Relaxed structures: P4mm BaTiO3(110) on R-3m Bi2Se3(0001)

4 cells of BaTiO3(110) on 6 of Bi2Se3(0001), with [001] along [1-210]; the film is strained by +2.7% and −4.2% in the plane and +0.5% along its normal. The learned potential PET-MAD placed the film on the substrate, for up to three pairs of terminations. DFT then relaxed up to 6 Å on each side of the interface, with the rest of the substrate held and the rest of the film rigid, and the same atoms of each slab alone.

The strained slab of P4mm BaTiO3(110) alone (28 Ba, 84 O and 28 Ti atoms), relaxed in r2SCAN+rVV10:
140
Lattice="4.1476 0 0 0 21.5513 0 0 0 33.6" pbc="T T F"
O 1.518 4.575 7.162
O 1.518 9.963 7.162
O 1.518 15.351 7.162
O 1.518 20.739 7.162
Ba 3.662 0.503 8.09
Ba 3.662 5.89 8.091
Ba 3.662 11.278 8.091
Ba 3.662 16.666 8.091
O 3.537 3.152 8.388
O 3.537 8.54 8.388
O 3.537 13.928 8.388
O 3.537 19.316 8.388
Ti 1.673 3.396 8.46
Ti 1.673 8.784 8.46
Ti 1.673 14.172 8.459
Ti 1.673 19.559 8.46
O 1.481 1.728 9.596
O 1.481 7.116 9.596
O 1.482 12.504 9.596
O 1.481 17.892 9.596
O 1.54 4.495 9.879
O 1.54 9.883 9.879
O 1.54 15.271 9.879
O 1.54 20.659 9.879
Ti 1.703 0.621 11.133
O 3.522 0.573 11.124
Ti 1.703 6.009 11.133
O 3.522 5.961 11.124
O 3.522 11.349 11.124
Ti 1.703 11.397 11.133
O 3.522 16.737 11.124
Ti 1.703 16.784 11.133
Ba 3.69 3.268 11.175
Ba 3.69 8.655 11.175
Ba 3.69 14.043 11.174
Ba 3.69 19.431 11.175
O 1.529 1.944 12.519
O 1.529 7.332 12.519
O 1.529 12.72 12.519
O 1.529 18.108 12.519
O 1.514 4.636 12.592
O 1.514 10.024 12.592
O 1.514 15.412 12.592
O 1.514 20.8 12.592
Ba 3.689 0.605 13.969
Ti 1.69 3.299 13.969
O 3.533 3.3 13.97
Ba 3.689 5.993 13.969
Ti 1.69 8.687 13.969
O 3.533 8.688 13.97
Ba 3.689 11.381 13.969
Ti 1.69 14.075 13.969
O 3.533 14.076 13.97
Ba 3.689 16.769 13.969
Ti 1.69 19.463 13.969
O 3.533 19.464 13.97
O 1.521 1.953 15.381
O 1.522 4.646 15.384
O 1.521 7.341 15.381
O 1.522 10.034 15.384
O 1.521 12.728 15.381
O 1.522 15.422 15.384
O 1.521 18.116 15.381
O 1.522 20.81 15.384
Ti 1.69 0.605 16.795
O 3.533 0.606 16.796
Ba 3.689 3.299 16.795
Ti 1.69 5.993 16.795
O 3.533 5.994 16.796
Ba 3.689 8.687 16.795
Ti 1.69 11.381 16.795
O 3.533 11.382 16.796
Ba 3.689 14.075 16.795
Ti 1.69 16.769 16.795
O 3.533 16.77 16.796
Ba 3.689 19.463 16.795
O 1.522 1.952 18.21
O 1.521 4.647 18.206
O 1.522 7.34 18.21
O 1.521 10.034 18.206
O 1.522 12.728 18.21
O 1.521 15.422 18.206
O 1.522 18.116 18.21
O 1.521 20.81 18.206
Ba 3.689 0.605 19.62
Ti 1.69 3.299 19.621
O 3.533 3.3 19.622
Ba 3.689 5.993 19.62
Ti 1.69 8.687 19.621
O 3.533 8.688 19.622
Ba 3.689 11.381 19.62
Ti 1.69 14.075 19.621
O 3.533 14.076 19.622
Ba 3.689 16.769 19.62
Ti 1.69 19.463 19.621
O 3.533 19.464 19.622
O 1.521 1.953 21.032
O 1.522 4.646 21.036
O 1.521 7.341 21.032
O 1.522 10.034 21.036
O 1.521 12.728 21.032
O 1.522 15.422 21.036
O 1.521 18.116 21.032
O 1.522 20.81 21.036
Ba 3.699 3.3 22.415
Ba 3.699 8.688 22.415
Ba 3.699 14.076 22.415
Ba 3.699 19.464 22.415
Ti 1.705 0.648 22.463
O 3.522 0.608 22.467
Ti 1.705 6.035 22.463
O 3.522 5.996 22.467
Ti 1.705 11.423 22.463
O 3.522 11.384 22.467
Ti 1.705 16.811 22.463
O 3.522 16.772 22.467
O 1.538 4.544 23.733
O 1.538 9.932 23.733
O 1.538 15.32 23.733
O 1.538 20.708 23.733
O 1.476 1.775 23.981
O 1.476 7.162 23.981
O 1.476 12.55 23.981
O 1.476 17.938 23.981
Ti 1.683 3.425 25.136
Ti 1.683 8.813 25.136
Ti 1.683 14.201 25.136
Ti 1.683 19.589 25.136
O 3.538 3.175 25.215
O 3.538 8.563 25.215
O 3.538 13.95 25.215
O 3.538 19.338 25.215
Ba 3.673 0.529 25.515
Ba 3.673 5.917 25.515
Ba 3.673 11.305 25.515
Ba 3.673 16.692 25.515
O 1.519 4.594 26.449
O 1.519 9.982 26.449
O 1.519 15.37 26.449
O 1.519 20.757 26.449
